Relaxed structures: Fm-3m Au(100) on Fm-3m RbF(100)

9 cells of Au(100) on 5 of RbF(100), with [01-1] along [01-3]; the film is strained by +1.3% and +1.3% in the plane and −2.4% along its normal. The learned potential PET-MAD placed the film on the substrate, for up to three pairs of terminations. DFT then relaxed up to 6 Å on each side of the interface, with the rest of the substrate held and the rest of the film rigid, and the same atoms of each slab alone.

The interface (Au54F35Rb35), relaxed in r2SCAN+rVV10:
124
Lattice="3.9514 7.9028 0 -7.9028 3.9514 0 0 0 43.2" pbc="T T F"
Rb 0 0.001 6.635
Rb -3.951 3.952 6.635
Rb 0 3.952 6.635
Rb -3.951 7.904 6.635
Rb 0 7.904 6.635
F -1.976 1.975 6.688
F -5.927 5.926 6.688
F -1.976 5.927 6.688
F 1.975 5.926 6.688
F -1.976 9.878 6.688
F 0.001 0.005 9.409
Rb -1.966 1.984 9.44
F -3.951 3.956 9.409
F 0.001 3.956 9.409
Rb -5.917 5.936 9.44
Rb -1.966 5.936 9.44
Rb 1.985 5.936 9.44
F -3.951 7.907 9.409
F 0.001 7.907 9.409
Rb -1.966 9.887 9.44
Rb 0 0 12.235
F -1.976 1.976 12.235
Rb -3.951 3.951 12.235
Rb 0 3.951 12.235
F -5.927 5.927 12.235
F -1.976 5.927 12.235
F 1.976 5.927 12.235
Rb -3.951 7.903 12.235
Rb 0 7.903 12.235
F -1.976 9.879 12.235
F 0 0 15.029
Rb -1.976 1.976 15.029
F -3.951 3.951 15.029
F 0 3.951 15.029
Rb -5.927 5.927 15.029
Rb -1.976 5.927 15.029
Rb 1.976 5.927 15.029
F -3.951 7.903 15.029
F 0 7.903 15.029
Rb -1.976 9.879 15.029
Rb 0 0 17.823
F -1.976 1.976 17.823
Rb -3.951 3.951 17.823
Rb 0 3.951 17.823
F -5.927 5.927 17.823
F -1.976 5.927 17.823
F 1.976 5.927 17.823
Rb -3.951 7.903 17.823
Rb 0 7.903 17.823
F -1.976 9.879 17.823
Rb -1.994 1.985 20.616
F 0.025 3.93 20.632
F -7.881 3.983 20.63
F -3.984 3.973 20.635
Rb -1.962 5.922 20.602
Rb 1.98 5.945 20.606
F -3.974 7.879 20.635
F -0.002 7.907 20.619
Rb -1.985 9.863 20.618
Rb -5.928 5.933 20.665
F -1.968 1.972 23.347
F -2.006 5.94 23.312
F 1.975 5.91 23.321
Rb -3.936 3.923 23.421
Rb -0.018 4.005 23.421
Rb -3.92 7.92 23.429
Rb -0.012 7.902 23.437
Rb 3.908 7.895 23.41
F -1.962 9.904 23.355
F -5.968 5.954 23.933
Au -6.147 6.061 26.38
Au -0.931 3.433 26.596
Au -3.492 4.76 26.608
Au 0.428 6.066 26.579
Au -2.206 7.372 26.578
Au -4.858 8.743 26.586
Au 1.745 8.719 26.559
Au -0.917 10.016 26.551
Au -3.531 11.304 26.617
Au -0.194 1.47 28.472
Au -2.892 2.763 28.516
Au 1.089 4.047 28.469
Au -5.507 4.129 28.476
Au -1.538 5.418 28.53
Au -4.229 6.729 28.474
Au 2.382 6.745 28.523
Au -0.233 8.053 28.503
Au -2.865 9.343 28.521
Au -0.895 3.429 30.48
Au -3.534 4.757 30.481
Au -6.164 6.069 30.494
Au 0.426 6.06 30.488
Au -2.222 7.382 30.488
Au -4.854 8.703 30.482
Au 1.748 8.711 30.488
Au -0.903 10.03 30.489
Au -3.527 11.341 30.48
Au -0.238 1.459 32.465
Au -2.873 2.776 32.465
Au -5.507 4.093 32.465
Au 1.079 4.093 32.465
Au -1.556 5.411 32.465
Au -4.19 6.728 32.465
Au 2.396 6.728 32.465
Au -0.239 8.045 32.465
Au -2.873 9.362 32.465
Au -0.901 3.429 34.487
Au -3.535 4.746 34.487
Au -6.169 6.063 34.487
Au 0.416 6.063 34.487
Au -2.218 7.38 34.487
Au -4.852 8.697 34.487
Au 1.734 8.697 34.487
Au -0.901 10.014 34.487
Au -3.535 11.331 34.487
Au -0.241 1.453 36.471
Au -2.875 2.771 36.471
Au -5.509 4.088 36.471
Au 1.076 4.088 36.471
Au -1.558 5.405 36.471
Au -4.192 6.722 36.471
Au 2.394 6.722 36.471
Au -0.241 8.039 36.471
Au -2.875 9.356 36.471

The strained slab of Fm-3m Au(100) alone (Au54), relaxed in r2SCAN+rVV10:
54
Lattice="3.9514 7.9028 0 -7.9028 3.9514 0 0 0 23.04" pbc="T T F"
Au -0.9 3.441 6.624
Au -3.534 4.758 6.624
Au -6.169 6.074 6.624
Au 0.416 6.074 6.623
Au -2.218 7.391 6.623
Au -4.851 8.708 6.623
Au 1.732 8.708 6.623
Au -0.9 10.025 6.624
Au -3.534 11.342 6.624
Au -0.243 1.464 8.557
Au -2.877 2.782 8.558
Au -5.511 4.098 8.558
Au 1.075 4.099 8.558
Au -1.56 5.416 8.559
Au -4.194 6.733 8.558
Au 2.392 6.733 8.557
Au -0.243 8.049 8.559
Au -2.877 9.367 8.558
Au -0.902 3.44 10.543
Au -3.537 4.757 10.544
Au -6.171 6.074 10.543
Au 0.415 6.074 10.544
Au -2.22 7.392 10.544
Au -4.854 8.709 10.544
Au 1.732 8.709 10.543
Au -0.902 10.026 10.544
Au -3.536 11.343 10.543
Au -0.245 1.464 12.526
Au -2.879 2.781 12.526
Au -5.513 4.098 12.526
Au 1.072 4.098 12.526
Au -1.562 5.416 12.526
Au -4.196 6.733 12.526
Au 2.39 6.733 12.526
Au -0.245 8.05 12.526
Au -2.879 9.367 12.526
Au -0.907 3.434 14.548
Au -3.541 4.751 14.548
Au -6.175 6.068 14.548
Au 0.41 6.068 14.548
Au -2.224 7.385 14.548
Au -4.858 8.702 14.548
Au 1.727 8.702 14.548
Au -0.907 10.019 14.548
Au -3.541 11.336 14.548
Au -0.247 1.458 16.532
Au -2.881 2.776 16.532
Au -5.515 4.093 16.532
Au 1.07 4.093 16.532
Au -1.564 5.41 16.532
Au -4.198 6.727 16.532
Au 2.388 6.727 16.532
Au -0.247 8.044 16.532
Au -2.881 9.361 16.532
